Relaxed structures from a DFT study of interstitial H at the I2 stacking fault on (0001) in CdSe (P63mc)

They can include metastable forms and reference structures, such as a clean host or a free molecule. Learned potentials proposed many of the starting structures, and made any amorphous part.

A guest at one site (Cd96HSe96, charge +1), relaxed in r2SCAN:
193
Lattice="13.0197 -7.5169 0 0 15.0338 0 -2.1699 -1.2528 28.3137" pbc="T T T"
Cd 6.516 -3.76 0.018
Cd 10.846 -3.753 0.021
Cd -0.002 0 0.018
Cd 4.346 -0.001 0.019
Cd 8.688 0 0.016
Cd 2.171 3.766 0.018
Cd 6.519 3.764 0.022
Cd 10.847 3.757 0.017
Cd 0.001 7.525 0.018
Cd 4.343 7.525 0.016
Cd 8.676 7.517 0.017
Cd 2.172 11.27 0.021
Se 6.513 -3.758 2.671
Se 10.852 -3.757 2.673
Se 0.002 0.002 2.671
Se 4.341 0.001 2.671
Se 8.684 0.001 2.668
Se 2.171 3.76 2.67
Se 6.513 3.761 2.673
Se 10.85 3.76 2.67
Se 0.002 7.52 2.671
Se 4.342 7.521 2.668
Se 8.681 7.517 2.67
Se 2.172 11.277 2.672
Cd 10.851 -6.263 3.545
Cd 4.343 -2.505 3.547
Cd 8.682 -2.504 3.546
Cd 2.172 1.254 3.547
Cd 6.513 1.253 3.543
Cd 10.851 1.255 3.546
Cd 0.002 5.014 3.547
Cd 4.341 5.014 3.542
Cd 2.173 8.772 3.547
Cd 6.513 8.77 3.546
Cd 0.001 12.529 3.545
Cd 8.683 5.013 3.551
Se 10.853 -6.264 6.203
Se 4.343 -2.505 6.205
Se 8.684 -2.504 6.203
Se 2.171 1.253 6.204
Se 6.512 1.251 6.2
Se 10.85 1.256 6.203
Se 0.002 5.013 6.205
Se 4.34 5.013 6.2
Se 8.682 5.012 6.208
Se 2.174 8.772 6.203
Se 6.513 8.768 6.203
Se 0.002 12.531 6.203
Cd 6.515 -3.759 7.067
Cd 10.852 -3.759 7.074
Cd 0.002 0.001 7.077
Cd 4.341 0.002 7.073
Cd 8.682 0.002 7.073
Cd 2.173 3.759 7.073
Cd 6.508 3.757 7.066
Cd 10.854 3.76 7.075
Cd 0.002 7.521 7.067
Cd 4.343 7.517 7.073
Cd 8.684 7.52 7.075
Cd 2.171 11.277 7.074
Se 6.522 -3.764 9.729
Se 10.852 -3.761 9.737
Se 0.002 0.001 9.742
Se 4.34 0.002 9.737
Se 8.682 0.001 9.735
Se 2.172 3.757 9.737
Se 6.502 3.753 9.728
Se 10.855 3.761 9.738
Se 0.002 7.529 9.729
Se 4.342 7.517 9.735
Se 8.685 7.519 9.738
Se 2.17 11.278 9.737
Cd 10.853 -6.264 10.606
Cd 4.351 -2.51 10.573
Cd 8.684 -2.503 10.599
Cd 2.171 1.253 10.605
Cd 6.512 1.251 10.599
Cd 10.849 1.254 10.599
Cd 0.002 5.022 10.574
Cd 4.34 5.014 10.599
Cd 8.672 5.006 10.573
Cd 2.175 8.772 10.599
Cd 6.511 8.768 10.599
Cd 0.002 12.53 10.606
Se 4.378 -2.526 13.241
Se 8.645 4.991 13.241
Se 0.002 5.054 13.241
Se 10.86 -6.268 13.278
Se 8.689 -2.505 13.265
Se 2.164 1.249 13.278
Se 6.508 1.248 13.265
Se 10.848 1.26 13.265
Se 4.335 5.012 13.265
Se 2.175 8.777 13.264
Se 6.515 8.765 13.265
Se 0.002 12.538 13.278
Cd 8.681 -5.01 14.122
Cd 2.224 -1.282 14.077
Cd 6.524 -1.252 14.139
Cd 10.846 -1.241 14.139
Cd 4.343 2.507 14.122
Cd 8.675 2.496 14.139
Cd 0.002 2.566 14.078
Cd 10.799 6.235 14.077
Cd 2.178 6.276 14.139
Cd 6.499 6.265 14.139
Cd 0.002 10.022 14.122
Cd 4.348 10.013 14.139
Se 8.665 -5.001 16.792
Se 2.232 -1.287 16.775
Se 6.513 -1.254 16.803
Se 10.852 -1.249 16.803
Se 4.357 2.516 16.792
Se 8.678 2.506 16.803
Se 0.002 2.576 16.776
Se 10.79 6.23 16.775
Se 2.17 6.268 16.803
Se 6.51 6.263 16.803
Se 0.002 10.005 16.792
Se 4.345 10.023 16.803
Cd 0.002 0 16.899
Cd 6.501 -3.751 17.701
Cd 10.805 -3.743 17.687
Cd 4.377 0.034 17.687
Cd 8.681 0.001 17.685
Cd 10.862 3.712 17.687
Cd 2.218 3.774 17.687
Cd 6.522 3.766 17.701
Cd 0.002 7.506 17.701
Cd 4.342 7.518 17.685
Cd 8.646 7.551 17.687
Cd 2.161 11.229 17.687
H 0.001 0.004 19.294
Se 10.83 -3.748 20.345
Se 4.36 0.016 20.345
Se 8.681 0.002 20.343
Se 10.854 3.737 20.345
Se 2.193 3.769 20.345
Se 4.341 7.519 20.343
Se 8.663 7.533 20.345
Se 2.168 11.254 20.345
Se 6.51 -3.756 20.357
Se 6.512 3.761 20.357
Se 0.002 7.518 20.357
Se 0.002 0.003 20.764
Cd 6.527 -1.253 21.245
Cd 10.845 -1.236 21.245
Cd 8.672 2.495 21.245
Cd 2.178 6.281 21.245
Cd 6.495 6.264 21.245
Cd 4.351 10.012 21.245
Cd 8.67 -5.003 21.271
Cd 2.338 -1.347 21.318
Cd 4.353 2.514 21.271
Cd 0.002 2.701 21.32
Cd 10.685 6.17 21.319
Cd 0.002 10.011 21.27
Se 8.683 -5.01 23.913
Se 2.182 -1.257 23.945
Se 6.512 -1.251 23.896
Se 10.851 -1.25 23.896
Se 0.002 2.52 23.946
Se 4.34 2.507 23.913
Se 8.681 2.507 23.896
Se 2.172 6.267 23.896
Se 6.511 6.266 23.896
Se 10.841 6.26 23.945
Se 0.002 10.026 23.913
Se 4.342 10.024 23.896
Cd 6.507 -3.754 24.79
Cd 10.837 -3.741 24.813
Cd 0.002 0.002 24.816
Cd 4.361 0.007 24.813
Cd 8.681 0.002 24.788
Cd 10.845 3.741 24.813
Cd 2.186 3.776 24.814
Cd 6.515 3.763 24.79
Cd 0.001 7.515 24.79
Cd 4.342 7.519 24.788
Cd 8.662 7.524 24.813
Cd 2.177 11.258 24.813
Se 6.51 -3.756 27.441
Se 8.682 0.002 27.439
Se 6.514 3.762 27.44
Se 0.002 7.517 27.441
Se 4.342 7.519 27.439
Se 10.848 -3.753 27.458
Se 0.002 0.002 27.456
Se 4.346 0.004 27.458
Se 2.176 3.763 27.458
Se 10.851 3.756 27.458
Se 8.678 7.521 27.458
Se 2.173 11.273 27.457
